Relaxed structures from a DFT study of the I2 stacking fault on (0001) in a random wurtzite Ga0.75Sc0.25N alloy

They can include metastable forms and reference structures, such as a clean host or a free molecule. Learned potentials proposed many of the starting structures, and made any amorphous part.

The alloy (54 Ga, 72 N and 18 Sc atoms), relaxed in r2SCAN:
144
Lattice="9.822 -5.6707 0 0 11.3414 0 -1.637 -0.9451 15.6919" pbc="T T T"
Sc 6.605 5.66 0.236
Ga 4.885 -2.754 0.315
Ga 8.152 -2.802 0.313
Ga 0.005 -0.027 0.301
Ga 3.279 -0.008 0.32
Ga 6.541 0.021 0.329
Sc 1.607 2.782 0.272
Ga 4.928 2.772 0.281
Ga 8.252 2.822 0.264
Ga 0.007 5.68 0.271
Sc 3.233 5.664 0.255
Ga 1.638 8.527 0.321
N 8.292 2.889 2.226
N 0.13 5.618 2.243
N 8.201 -2.812 2.306
N 4.86 -2.728 2.297
N 0.022 0.011 2.276
N 3.208 0.013 2.282
N 6.472 0.017 2.319
N 4.833 2.794 2.256
N 3.217 5.598 2.336
N 6.633 5.693 2.289
N 1.652 8.487 2.305
N 1.631 2.788 2.352
Ga 8.232 -4.729 2.906
Ga 6.521 -1.871 2.87
Ga 3.226 -1.832 2.924
Ga 4.805 0.94 2.897
Sc 8.267 0.941 2.897
Ga 3.235 3.734 2.943
Ga 0.054 3.778 2.903
Sc 4.914 6.623 2.926
Ga 0.047 9.479 2.905
Ga 1.616 0.936 2.956
Sc 6.565 3.756 2.978
Ga 1.671 6.606 2.971
N 6.531 -1.914 4.81
N 4.737 0.995 4.849
N 0.107 3.841 4.842
N 8.188 -4.848 4.856
N 3.154 -1.792 4.886
N 1.572 0.967 4.923
N 3.262 3.767 4.91
N 0.007 9.472 4.879
N 8.295 0.998 4.975
N 4.92 6.506 4.974
N 1.705 6.653 4.993
N 6.54 3.728 5.089
Sc 6.488 0.034 5.441
Sc 8.225 -2.854 5.483
Sc 4.848 -2.837 5.538
Ga -0.015 -0.017 5.535
Ga 1.642 2.845 5.524
Ga 4.834 2.806 5.549
Ga 0.068 5.657 5.516
Ga 3.181 0.047 5.562
Ga 8.261 2.862 5.569
Ga 3.324 5.599 5.578
Ga 6.569 5.654 5.565
Ga 1.609 8.58 5.555
N 0.013 5.519 7.442
N 6.429 -0.077 7.497
N -0.03 0.052 7.496
N 4.813 2.725 7.478
N 1.608 2.819 7.49
N 8.311 2.883 7.5
N 6.592 5.815 7.509
N 1.637 8.653 7.54
N 4.895 -2.835 7.614
N 8.177 -2.817 7.572
N 3.229 0.017 7.56
N 3.43 5.551 7.563
Sc 6.527 3.805 8.035
Sc 1.667 6.586 7.994
Ga 4.89 0.913 8.144
Sc 8.184 0.895 8.092
Ga 1.579 0.967 8.126
Ga 3.257 3.663 8.147
Ga 8.195 -4.671 8.173
Ga 3.293 -1.854 8.171
Ga 6.539 -1.901 8.184
Ga -0.001 3.731 8.17
Ga 4.972 6.635 8.191
Ga -0.002 9.554 8.17
N 1.543 6.509 10.043
N 8.161 -4.682 10.128
N 3.372 -1.917 10.129
N 6.602 -1.849 10.135
N 1.495 0.988 10.07
N 5.063 0.992 10.092
N 3.264 3.578 10.096
N -0.02 3.773 10.139
N 6.521 3.795 10.134
N -0.132 9.551 10.139
N 8.199 0.937 10.176
N 5.01 6.647 10.168
Sc 1.598 8.476 10.648
Ga 5.009 -2.805 10.731
Sc 3.291 0.09 10.665
Ga 8.125 2.825 10.737
Sc 3.263 5.578 10.679
Ga 8.176 -2.826 10.762
Ga 6.591 0.009 10.787
Ga -0.066 0.074 10.762
Ga 1.581 2.808 10.753
Ga 4.949 2.811 10.76
Ga -0.034 5.64 10.77
Ga 6.607 5.657 10.752
N 5.035 -2.756 12.676
N 8.172 -2.826 12.732
N 0.013 0.128 12.722
N 3.296 0.151 12.729
N 8.106 2.744 12.685
N 1.607 2.849 12.719
N 4.915 2.845 12.733
N 6.663 5.592 12.704
N -0.02 5.653 12.736
N 1.642 8.423 12.709
N 6.55 0.007 12.762
N 3.191 5.593 12.765
Sc 3.307 -1.838 13.332
Ga 3.25 3.723 13.346
Ga 6.573 3.733 13.327
Ga -0.027 3.777 13.32
Sc 4.939 6.626 13.29
Sc -0.04 9.458 13.329
Ga 8.179 -4.706 13.36
Ga 6.59 -1.852 13.39
Ga 8.182 0.919 13.359
Ga 1.653 0.996 13.358
Ga 4.941 0.983 13.391
Ga 1.608 6.587 13.37
N 8.055 -4.787 15.329
N 1.706 0.881 15.316
N 3.274 3.664 15.308
N 6.666 3.703 15.287
N -0.1 3.78 15.262
N -1.598 6.605 15.341
N 1.634 6.723 15.347
N 4.874 -4.604 15.382
N 6.541 -1.86 15.386
N 3.283 -1.84 15.428
N 4.962 0.941 15.375
N 0.008 9.461 15.428

The alloy (54 Ga, 72 N and 18 Sc atoms), relaxed in r2SCAN:
144
Lattice="9.822 -5.6707 0 0 11.3414 0 0 1.8902 15.6828" pbc="T T T"
Sc 8.253 -2.82 0.23
Ga 3.278 0.025 0.344
Ga 9.796 0.034 0.305
Ga 6.541 0.095 0.303
Ga 1.653 2.799 0.295
Ga 4.925 2.816 0.288
Ga 8.175 2.852 0.31
Sc 3.247 5.598 0.271
Ga 6.56 5.611 0.285
Ga 1.637 8.504 0.293
Sc 4.859 8.494 0.292
Ga 0.051 11.334 0.29
N 8.271 -2.788 2.285
N 3.289 -0.007 2.324
N 6.517 0.123 2.281
N 1.669 2.84 2.271
N 4.849 2.835 2.257
N 8.104 2.851 2.299
N 6.463 5.626 2.257
N 0.019 5.692 2.3
N 1.759 8.448 2.265
N 0.088 11.41 2.251
N 3.27 5.618 2.352
N 4.847 8.436 2.368
Sc 6.548 -1.867 2.924
Ga 1.681 0.975 2.917
Ga 4.874 1.001 2.924
Ga 8.169 0.97 2.87
Ga 0.056 3.779 2.903
Ga 3.262 3.764 2.95
Ga 6.441 3.771 2.887
Ga 1.693 6.607 2.907
Sc 0.071 9.451 2.895
Ga 4.868 6.569 2.951
Sc 8.185 6.612 2.977
Ga 3.3 9.446 2.984
N 8.171 0.924 4.811
N 6.375 3.828 4.842
N 1.745 6.671 4.845
N 1.646 0.966 4.887
N 4.8 1.04 4.888
N 0.008 3.657 4.854
N 3.216 3.798 4.919
N 4.9 6.603 4.916
N 6.558 -1.994 4.975
N 0.105 9.504 4.973
N 3.339 9.49 5.007
N 8.176 6.567 5.087
Sc 8.124 2.869 5.447
Ga 1.626 2.819 5.537
Ga 6.473 5.64 5.546
Sc 0.042 5.651 5.486
Ga 3.28 5.677 5.522
Ga 1.699 8.489 5.515
Ga 8.208 -2.848 5.564
Sc 6.492 0 5.55
Ga 3.25 0.076 5.56
Ga 4.822 2.879 5.562
Ga 4.963 8.436 5.582
Ga 0.073 11.369 5.565
N 1.641 8.351 7.441
N 8.231 -2.69 7.508
N 3.277 0.149 7.547
N 8.065 2.756 7.504
N 1.61 2.887 7.498
N 6.452 5.56 7.475
N 3.244 5.654 7.485
N 0.125 11.388 7.497
N 6.532 -0.002 7.626
N 9.812 0.018 7.575
N 4.868 2.85 7.56
N 5.067 8.387 7.574
Sc 8.166 6.641 8.032
Sc 3.296 9.42 7.986
Sc 9.819 3.734 8.095
Ga 3.219 3.805 8.123
Ga 6.525 3.75 8.145
Ga 4.893 6.492 8.144
Ga 6.614 -1.873 8.2
Ga 8.175 0.932 8.194
Ga 1.632 1.045 8.172
Ga 4.932 0.982 8.183
Ga 0.013 3.836 8.173
Ga 1.637 6.564 8.17
N 3.158 9.341 10.036
N 9.809 -1.847 10.126
N 5.012 0.921 10.147
N 1.503 1.039 10.141
N 8.236 0.985 10.147
N 3.139 3.834 10.061
N 6.694 3.835 10.089
N 4.898 6.404 10.092
N 1.616 6.605 10.136
N 8.164 6.633 10.131
N 6.658 -1.867 10.181
N 0.007 9.454 10.179
Sc 3.232 -0.037 10.644
Sc 4.89 8.409 10.643
Ga 6.647 0.02 10.748
Ga 1.588 2.906 10.744
Sc 4.925 2.936 10.669
Ga 8.264 -2.854 10.757
Ga 9.817 0.008 10.764
Ga 8.222 2.854 10.776
Ga 3.216 5.648 10.769
Ga 6.59 5.657 10.757
Ga 9.755 5.665 10.759
Ga 1.582 8.466 10.771
N 8.349 -2.916 12.71
N 3.28 -0.101 12.706
N 6.669 0.044 12.704
N 9.807 0.006 12.733
N 1.695 2.95 12.687
N 8.168 2.862 12.741
N 4.92 3.01 12.734
N 9.73 5.59 12.72
N 3.239 5.697 12.745
N 6.56 5.704 12.724
N 4.803 8.414 12.713
N 1.567 8.465 12.737
Sc 6.578 -1.957 13.251
Sc 1.609 0.951 13.32
Sc 4.942 1.011 13.309
Ga 0.069 3.792 13.335
Ga 4.901 6.572 13.343
Ga 3.21 9.381 13.318
Ga 8.218 1.009 13.36
Ga 3.28 3.849 13.382
Ga 6.568 3.844 13.373
Ga 9.79 3.76 13.377
Ga 1.591 6.598 13.362
Ga 8.197 6.588 13.374
N 8.158 1.084 15.329
N 0.122 3.703 15.289
N 6.564 3.833 15.342
N 1.506 6.541 15.327
N 4.988 6.535 15.299
N 3.161 9.434 15.27
N 6.556 9.361 15.337
N 1.671 0.934 15.417
N 4.923 1.05 15.404
N 3.286 3.79 15.361
N 9.809 3.806 15.375
N 8.226 6.61 15.364

The alloy (54 Ga, 72 N and 18 Sc atoms), relaxed in r2SCAN:
144
Lattice="9.822 -5.6707 0 0 11.3414 0 1.637 -0.9451 15.6865" pbc="T T T"
Sc 0.05 0.018 0.233
Ga 4.908 -2.822 0.338
Ga 8.166 -2.739 0.296
Ga 3.28 -0.033 0.317
Ga 6.566 -0.009 0.306
Ga 9.807 0.019 0.306
Sc 4.885 2.76 0.27
Ga 8.209 2.784 0.281
Ga 1.6 2.87 0.31
Ga 3.272 5.666 0.276
Sc 6.491 5.657 0.279
Ga 1.693 8.49 0.273
N 3.398 5.615 2.249
N 1.737 8.556 2.239
N 9.898 -5.626 2.287
N 8.145 -2.713 2.275
N 3.299 0.01 2.29
N 6.493 0.01 2.271
N 9.738 0.016 2.294
N 8.11 2.802 2.256
N 1.648 2.858 2.304
N 4.92 8.486 2.321
N 4.908 2.784 2.351
N 6.486 5.597 2.356
Sc 8.179 -4.702 2.926
Ga 3.316 -1.864 2.915
Ga 9.798 -1.863 2.868
Ga 6.503 -1.833 2.919
Ga 1.685 0.945 2.909
Ga 8.084 0.944 2.891
Ga 6.509 3.733 2.949
Ga 3.329 3.773 2.9
Sc 1.709 6.607 2.895
Ga 4.897 0.932 2.955
Sc 9.837 3.772 2.975
Ga 4.938 6.605 2.982
N 9.805 -1.908 4.808
N 8.015 0.997 4.845
N 3.383 3.837 4.839
N 3.281 -1.87 4.888
N 6.432 -1.794 4.884
N 1.642 0.823 4.858
N 4.851 0.964 4.922
N 6.538 3.766 4.914
N 8.195 6.511 4.975
N 1.743 6.669 4.974
N 4.978 6.652 5.004
N 9.815 3.731 5.087
Sc 8.125 -2.833 5.543
Ga 3.261 -0.017 5.54
Sc 9.761 0.037 5.45
Sc 1.677 2.818 5.481
Ga 4.917 2.842 5.524
Ga 3.338 5.654 5.513
Ga 4.884 -2.76 5.559
Ga 6.459 0.046 5.559
Ga 8.112 2.806 5.55
Ga 6.601 5.599 5.58
Ga 9.844 5.656 5.566
Ga 1.71 8.533 5.572
N 3.282 5.517 7.437
N 9.869 -5.528 7.509
N 4.914 -2.688 7.549
N 9.703 -0.075 7.506
N 3.245 0.051 7.503
N 8.091 2.724 7.481
N 4.881 2.817 7.488
N 1.762 8.555 7.506
N 8.172 -2.835 7.616
N 6.504 0.018 7.554
N 1.631 2.853 7.569
N 6.71 5.549 7.567
Sc 9.801 3.807 8.043
Sc 4.94 6.58 7.981
Ga 4.856 0.965 8.128
Ga 6.53 3.658 8.145
Sc 1.639 6.567 8.096
Ga 8.253 -4.706 8.193
Ga 9.817 -1.903 8.185
Ga 3.272 -1.789 8.179
Ga 6.573 -1.848 8.172
Ga 8.16 0.912 8.15
Ga 1.647 1.003 8.175
Ga 3.275 3.732 8.167
N 4.814 6.498 10.028
N 6.657 -1.906 10.129
N 9.884 -1.849 10.133
N 1.614 0.997 10.13
N 4.771 0.986 10.071
N 8.329 0.989 10.098
N 6.531 3.57 10.093
N 3.258 3.778 10.132
N 9.793 3.801 10.145
N 8.296 -4.691 10.169
N 3.145 -1.798 10.157
N 1.66 6.611 10.18
Sc 4.89 8.461 10.624
Ga 8.29 -2.803 10.731
Sc 6.556 0.091 10.693
Sc 6.545 5.578 10.651
Ga 1.568 8.493 10.747
Ga 9.889 -5.678 10.771
Ga 9.871 0.011 10.771
Ga 3.203 0.075 10.754
Ga 4.846 2.807 10.757
Ga 8.215 2.813 10.758
Ga 1.642 2.858 10.766
Ga 3.244 5.636 10.784
N 9.957 -5.739 12.733
N 8.319 -2.757 12.675
N 9.83 0.011 12.734
N 3.265 0.118 12.705
N 4.86 2.846 12.724
N 8.163 2.842 12.726
N 1.65 2.881 12.734
N 6.481 5.592 12.724
N 1.537 8.415 12.701
N 4.952 8.374 12.681
N 6.528 0.144 12.769
N 3.253 5.648 12.76
Sc 3.269 9.426 13.247
Sc 8.221 -4.722 13.289
Sc 6.582 -1.863 13.34
Ga 6.496 3.742 13.319
Ga 9.812 3.727 13.338
Ga 9.874 -1.839 13.367
Ga 1.657 1.018 13.362
Ga 4.861 0.995 13.373
Ga 8.219 0.967 13.358
Ga 3.264 3.789 13.39
Ga 4.904 6.546 13.371
Ga 1.626 6.59 13.371
N 9.833 -1.838 15.34
N 4.769 0.88 15.341
N 8.276 0.88 15.31
N 1.6 1.088 15.33
N 9.819 3.685 15.306
N 6.437 3.757 15.266
N 3.381 9.38 15.324
N 8.191 -4.622 15.384
N 6.562 -1.888 15.44
N 3.258 3.806 15.38
N 1.681 6.609 15.359
N 4.94 6.593 15.353

The alloy (54 Ga, 72 N and 18 Sc atoms), relaxed in r2SCAN:
144
Lattice="9.822 -5.6707 0 0 11.3414 0 0 -1.8902 15.6815" pbc="T T T"
Sc 8.282 -4.73 0.18
Sc 3.256 3.759 0.25
Sc 4.871 6.674 0.201
Ga 6.558 -1.854 0.315
Ga 3.239 -1.847 0.312
Ga 1.678 0.935 0.309
Ga 4.916 0.912 0.301
Ga 8.161 0.92 0.28
Ga 6.56 3.694 0.262
Ga 0.011 3.806 0.261
Ga 1.6 6.674 0.291
Ga 0.011 9.41 0.301
N 0.026 3.682 2.225
N 6.465 3.699 2.22
N 8.286 -4.734 2.261
N 6.545 -1.902 2.286
N 3.281 -1.84 2.283
N 8.106 0.862 2.252
N 1.672 0.953 2.283
N 4.866 0.952 2.271
N 3.271 3.828 2.348
N 1.727 6.689 2.268
N 4.846 6.7 2.318
N 0.073 9.459 2.26
Ga 8.202 -2.865 2.849
Ga 4.878 -2.779 2.922
Ga 0.06 -0.02 2.889
Ga 3.268 0.014 2.924
Ga 6.468 -0.014 2.885
Ga 1.666 2.822 2.894
Ga 4.867 2.819 2.916
Sc 0.049 5.645 2.896
Sc 6.541 5.657 2.889
Ga 1.691 8.546 2.906
Sc 8.173 2.804 2.959
Ga 3.296 5.718 2.975
N 8.17 -2.867 4.804
N 0.002 -0.122 4.85
N 6.392 0.048 4.845
N 1.721 2.876 4.842
N 4.811 -2.739 4.894
N 3.218 0.032 4.903
N 4.896 2.827 4.892
N 1.648 8.524 4.883
N 6.56 5.551 4.954
N 0.091 5.708 4.988
N 3.336 5.708 5.007
N 8.174 2.784 5.081
Ga 1.626 -0.958 5.527
Sc 8.118 -0.927 5.484
Sc 0.032 1.859 5.521
Ga 3.277 1.905 5.52
Ga 6.47 1.863 5.544
Ga 1.7 4.702 5.514
Sc 6.491 -3.801 5.556
Ga 4.823 -0.894 5.551
Ga 4.964 4.655 5.58
Ga 8.207 4.706 5.566
Ga 0.071 7.584 5.563
Ga 3.253 7.638 5.56
N 1.649 4.569 7.443
N 8.063 -1.027 7.527
N 1.61 -0.888 7.494
N 6.448 1.784 7.479
N 3.248 1.878 7.485
N 8.229 4.869 7.513
N 0.121 7.611 7.496
N 3.275 7.707 7.546
N 6.535 -3.792 7.632
N 9.815 -3.765 7.6
N 4.867 -0.927 7.553
N 5.072 4.606 7.567
Sc 8.164 2.861 8.042
Sc 3.305 5.638 7.99
Ga 3.221 0.028 8.121
Ga 6.519 -0.028 8.149
Sc 0.002 5.624 8.088
Ga 8.175 -2.853 8.202
Ga 4.931 -2.797 8.168
Ga 0.01 0.049 8.184
Ga 4.892 2.721 8.154
Ga 1.644 2.785 8.177
Ga 6.612 5.678 8.215
Ga 1.632 8.609 8.162
N 3.174 5.562 10.043
N 9.8 -5.627 10.14
N 5.009 -2.862 10.123
N 8.24 -2.796 10.145
N 3.139 0.056 10.064
N 6.691 0.052 10.093
N 4.894 2.642 10.108
N 1.626 2.83 10.142
N 8.158 2.86 10.149
N 1.498 8.603 10.13
N 0.007 5.67 10.171
N 6.651 5.689 10.205
Sc 3.231 7.533 10.636
Ga 6.642 -3.747 10.731
Ga 1.584 -0.875 10.739
Sc 4.923 -0.859 10.667
Ga 9.756 1.88 10.748
Sc 4.885 4.637 10.704
Ga 8.223 -0.932 10.779
Ga 0.002 1.908 10.763
Ga 3.217 1.866 10.78
Ga 6.581 1.872 10.759
Ga 1.589 4.697 10.767
Ga 8.262 4.708 10.793
N 6.67 -3.695 12.668
N 8.172 -0.941 12.747
N 1.683 -0.829 12.677
N 4.915 -0.809 12.727
N 9.726 1.794 12.7
N 0.012 1.925 12.725
N 6.541 1.895 12.722
N 1.581 4.715 12.727
N 3.268 7.481 12.693
N 3.243 1.913 12.769
N 8.355 4.646 12.777
N 4.811 4.669 12.8
Sc 4.935 -2.803 13.335
Ga 0.097 0.061 13.342
Sc 6.599 5.679 13.25
Sc 1.587 8.517 13.313
Ga 8.23 -2.803 13.367
Ga 3.282 0.033 13.363
Ga 6.558 0.021 13.367
Ga 9.784 -0.029 13.373
Ga 4.908 2.794 13.355
Ga 8.184 2.757 13.36
Ga 1.609 2.871 13.365
Ga 3.189 5.65 13.35
N 6.589 -5.565 15.317
N 8.189 -2.834 15.339
N 3.3 -0.119 15.318
N 6.541 -0.061 15.328
N 0.173 0.086 15.284
N 8.193 2.692 15.32
N 4.999 2.777 15.299
N 1.561 2.939 15.321
N 3.13 5.768 15.298
N 4.91 -2.849 15.426
N 9.781 -0.012 15.358
N 1.605 8.523 15.399

The alloy (54 Ga, 72 N and 18 Sc atoms), relaxed in r2SCAN:
144
Lattice="9.822 -5.6707 0 0 11.3414 0 1.637 0.9451 15.6831" pbc="T T T"
Sc 3.259 3.745 0.243
Sc 8.233 6.587 0.175
Sc 4.895 6.664 0.217
Ga 3.271 -1.848 0.314
Ga 6.545 -1.821 0.315
Ga 1.683 0.932 0.305
Ga 4.928 0.932 0.301
Ga 8.177 0.938 0.288
Ga 6.565 3.717 0.287
Ga 9.795 3.71 0.304
Ga 0.028 3.822 0.252
Ga 1.582 6.624 0.262
N 9.917 -1.881 2.212
N 1.658 6.516 2.226
N 6.497 -1.8 2.294
N 8.168 0.929 2.262
N 1.723 0.977 2.26
N 4.927 1.008 2.273
N 9.739 3.684 2.273
N 3.304 3.789 2.341
N 6.504 3.776 2.26
N 8.125 6.534 2.253
N 4.915 6.667 2.333
N 3.376 9.522 2.288
Ga 9.831 -0.024 2.835
Sc 8.188 -2.846 2.882
Ga 3.337 0.046 2.902
Ga 6.514 0.058 2.914
Ga 1.683 2.832 2.897
Ga 8.1 2.811 2.886
Ga 4.905 2.852 2.94
Ga 3.309 5.667 2.899
Ga 6.507 5.651 2.91
Sc 1.694 8.477 2.899
Sc 9.83 5.636 2.972
Ga 4.946 8.553 2.967
N 9.801 -0.036 4.791
N 8.025 2.875 4.845
N 3.361 5.723 4.848
N 8.196 -2.946 4.949
N 3.285 0.023 4.88
N 6.447 0.092 4.886
N 1.621 2.718 4.856
N 4.857 2.864 4.915
N 6.53 5.658 4.889
N 1.731 8.544 4.992
N 4.983 8.547 4.998
N 9.811 5.619 5.09
Ga 3.255 1.882 5.525
Sc 9.756 1.906 5.478
Sc 1.669 4.702 5.516
Ga 4.912 4.742 5.522
Ga 8.105 4.694 5.54
Ga 3.345 7.545 5.515
Ga 9.834 -3.8 5.573
Sc 8.127 -0.963 5.561
Ga 4.889 -0.867 5.556
Ga 6.459 1.935 5.556
Ga 6.603 7.489 5.574
Ga 1.711 10.419 5.566
N 3.292 7.409 7.445
N 9.861 -3.637 7.518
N 4.911 -0.798 7.541
N 9.699 1.806 7.52
N 3.243 1.948 7.492
N 8.084 4.617 7.475
N 4.883 4.713 7.487
N 1.759 10.447 7.497
N 8.169 -0.957 7.637
N 6.502 1.905 7.558
N 1.628 4.742 7.596
N 6.71 7.441 7.562
Sc 9.8 5.694 8.041
Sc 4.946 8.476 7.993
Ga 8.157 2.806 8.145
Ga 4.854 2.861 8.121
Ga 6.529 5.556 8.149
Sc 1.639 8.459 8.085
Ga 8.246 -2.828 8.219
Ga 6.564 0.036 8.174
Ga 9.811 -0.017 8.201
Ga 3.27 0.104 8.161
Ga 1.645 2.884 8.184
Ga 3.28 5.622 8.176
N 4.814 8.401 10.045
N 6.64 -0.03 10.131
N 9.877 0.04 10.143
N 3.137 0.097 10.127
N 1.613 2.877 10.14
N 4.772 2.887 10.065
N 8.33 2.887 10.087
N 6.532 5.477 10.102
N 3.26 5.665 10.142
N 9.795 5.696 10.149
N 8.285 -2.817 10.209
N 1.644 8.505 10.169
Sc 4.862 -0.974 10.651
Ga 8.279 -0.91 10.731
Ga 3.216 1.956 10.747
Sc 6.561 1.979 10.662
Sc 6.521 7.471 10.707
Ga 1.574 10.388 10.744
Ga 9.897 -3.798 10.796
Ga 9.859 1.904 10.777
Ga 1.636 4.739 10.763
Ga 4.856 4.7 10.771
Ga 8.218 4.706 10.754
Ga 3.228 7.534 10.763
N 4.897 -1.029 12.712
N 8.31 -0.853 12.667
N 9.807 1.897 12.745
N 3.313 1.998 12.69
N 6.561 2.033 12.722
N 8.177 4.73 12.715
N 1.644 4.752 12.726
N 3.224 7.549 12.721
N 1.548 10.303 12.696
N 9.985 -3.859 12.782
N 4.887 4.743 12.755
N 6.446 7.503 12.803
Sc 8.23 -2.817 13.246
Sc 3.22 0.004 13.346
Sc 6.572 0.041 13.322
Ga 9.819 5.589 13.346
Ga 3.251 5.696 13.337
Ga 9.868 0.038 13.374
Ga 1.724 2.892 13.36
Ga 4.922 2.866 13.352
Ga 8.199 2.865 13.377
Ga 6.546 5.626 13.356
Ga 1.602 8.476 13.358
Ga 4.828 8.478 13.369
N 8.215 -2.697 15.31
N 4.939 2.709 15.302
N 8.189 2.797 15.347
N 1.783 2.908 15.317
N 9.825 5.518 15.297
N 6.638 5.61 15.302
N 3.211 5.748 15.274
N 1.603 8.482 15.332
N 4.772 8.585 15.33
N 6.548 0.014 15.405
N 9.828 0.015 15.352
N 3.232 11.331 15.447

The alloy (54 Ga, 72 N and 18 Sc atoms), relaxed in r2SCAN:
144
Lattice="9.822 -5.6707 0 0 11.3414 0 -1.637 0.9451 15.6769" pbc="T T T"
Sc 4.872 6.617 0.139
Sc 8.277 -4.724 0.213
Sc 3.238 3.737 0.238
Ga 6.596 -1.857 0.288
Ga 3.216 -1.843 0.316
Ga 1.671 0.95 0.315
Ga 4.926 0.9 0.308
Ga 8.192 0.917 0.267
Ga 6.559 3.686 0.284
Ga 0.014 3.837 0.288
Ga 1.575 6.679 0.304
Ga 0.019 9.432 0.31
N 6.657 -1.883 2.24
N 8.21 0.842 2.226
N 4.821 6.549 2.231
N 8.268 -4.717 2.296
N 3.196 -1.809 2.293
N 4.898 0.933 2.282
N 1.65 1.001 2.284
N 6.468 3.692 2.259
N 0.03 3.788 2.268
N 3.215 3.782 2.327
N 1.622 6.661 2.284
N 0.088 9.512 2.281
Ga 6.564 -0.024 2.846
Ga 8.241 -2.845 2.89
Ga 0.061 0.032 2.918
Ga 3.239 0.051 2.918
Ga 1.617 2.85 2.944
Ga 4.828 2.818 2.899
Sc 8.231 2.802 2.904
Ga 0.03 5.657 2.874
Ga 3.219 5.662 2.911
Sc 4.905 8.505 2.871
Sc 6.531 5.646 2.963
Ga 1.657 8.544 2.958
N 6.534 -0.032 4.801
N 0.095 5.717 4.825
N 8.183 -2.944 4.854
N 0.016 0.015 4.891
N 3.174 0.087 4.89
N 1.57 2.862 4.916
N 4.756 2.878 4.859
N 3.25 5.671 4.89
N 4.922 8.398 4.941
N 8.276 2.872 4.997
N 1.705 8.539 4.989
N 6.533 5.623 5.088
Sc 8.224 -0.965 5.517
Ga -0.02 1.875 5.533
Sc 6.483 1.907 5.488
Ga 1.639 4.741 5.521
Ga 4.826 4.701 5.541
Ga 0.07 7.539 5.509
Sc 4.858 -0.963 5.562
Ga 1.618 -0.876 5.56
Ga 3.182 1.936 5.55
Ga 8.254 4.75 5.565
Ga 3.331 7.495 5.575
Ga 6.565 7.548 5.563
N 0.019 7.405 7.439
N 6.588 -3.633 7.511
N 1.638 -0.805 7.547
N 6.426 1.808 7.529
N -0.03 1.945 7.498
N 4.806 4.62 7.477
N 1.61 4.713 7.486
N 8.305 4.778 7.498
N 4.898 -0.958 7.637
N 8.179 -0.927 7.597
N 3.227 1.905 7.552
N 3.438 7.443 7.562
Sc 6.524 5.698 8.034
Sc 1.673 8.47 7.999
Ga 4.879 2.807 8.145
Sc 8.191 2.79 8.082
Ga 1.582 2.861 8.12
Ga 4.973 -2.828 8.22
Ga 8.193 -2.785 8.181
Ga 3.292 0.036 8.17
Ga 6.539 -0.017 8.203
Ga -0.004 0.101 8.164
Ga 0.008 5.622 8.176
Ga 3.254 5.559 8.155
N 8.162 -2.792 10.136
N 3.371 -0.027 10.124
N 6.604 0.039 10.145
N -0.135 0.097 10.133
N 1.503 2.889 10.064
N 5.053 2.887 10.089
N 3.257 5.48 10.111
N -0.011 5.667 10.139
N 6.521 5.697 10.142
N 1.544 8.395 10.051
N 5.01 -2.82 10.213
N 8.195 2.837 10.166
Sc 1.596 10.367 10.642
Ga 5.005 -0.911 10.732
Ga -0.056 1.963 10.74
Sc 3.288 1.975 10.67
Ga 8.118 4.719 10.744
Sc 3.247 7.469 10.726
Ga 6.628 -3.8 10.794
Ga 8.189 -0.929 10.759
Ga 6.588 1.907 10.773
Ga 1.578 4.7 10.777
Ga 4.948 4.706 10.754
Ga -0.048 7.533 10.766
N 5.035 -0.856 12.669
N 8.203 -0.911 12.717
N 6.54 1.901 12.74
N 0.042 2.013 12.679
N 3.284 2.023 12.731
N 8.087 4.638 12.695
N 4.912 4.726 12.717
N -0.055 7.554 12.725
N 1.633 10.315 12.7
N 6.726 -3.86 12.777
N 1.602 4.743 12.764
N 3.174 7.498 12.831
Sc 4.972 -2.825 13.245
Sc 3.3 0.029 13.344
Ga 6.604 0.038 13.349
Ga 3.273 5.605 13.346
Sc -0.052 11.359 13.304
Ga 8.28 -2.766 13.355
Ga 8.15 2.818 13.365
Ga 1.648 2.862 13.36
Ga 4.928 2.855 13.373
Ga 6.547 5.596 13.368
Ga -0.029 5.709 13.363
Ga 1.545 8.487 13.364
N 4.955 -2.74 15.307
N 6.571 0.009 15.309
N 1.669 2.694 15.313
N 4.918 2.765 15.339
N 8.147 2.85 15.344
N -1.472 2.944 15.305
N 6.55 5.535 15.333
N 3.358 5.555 15.28
N -0.077 5.786 15.317
N 1.483 8.6 15.318
N -0.04 0.036 15.388
N 3.277 -0.032 15.439
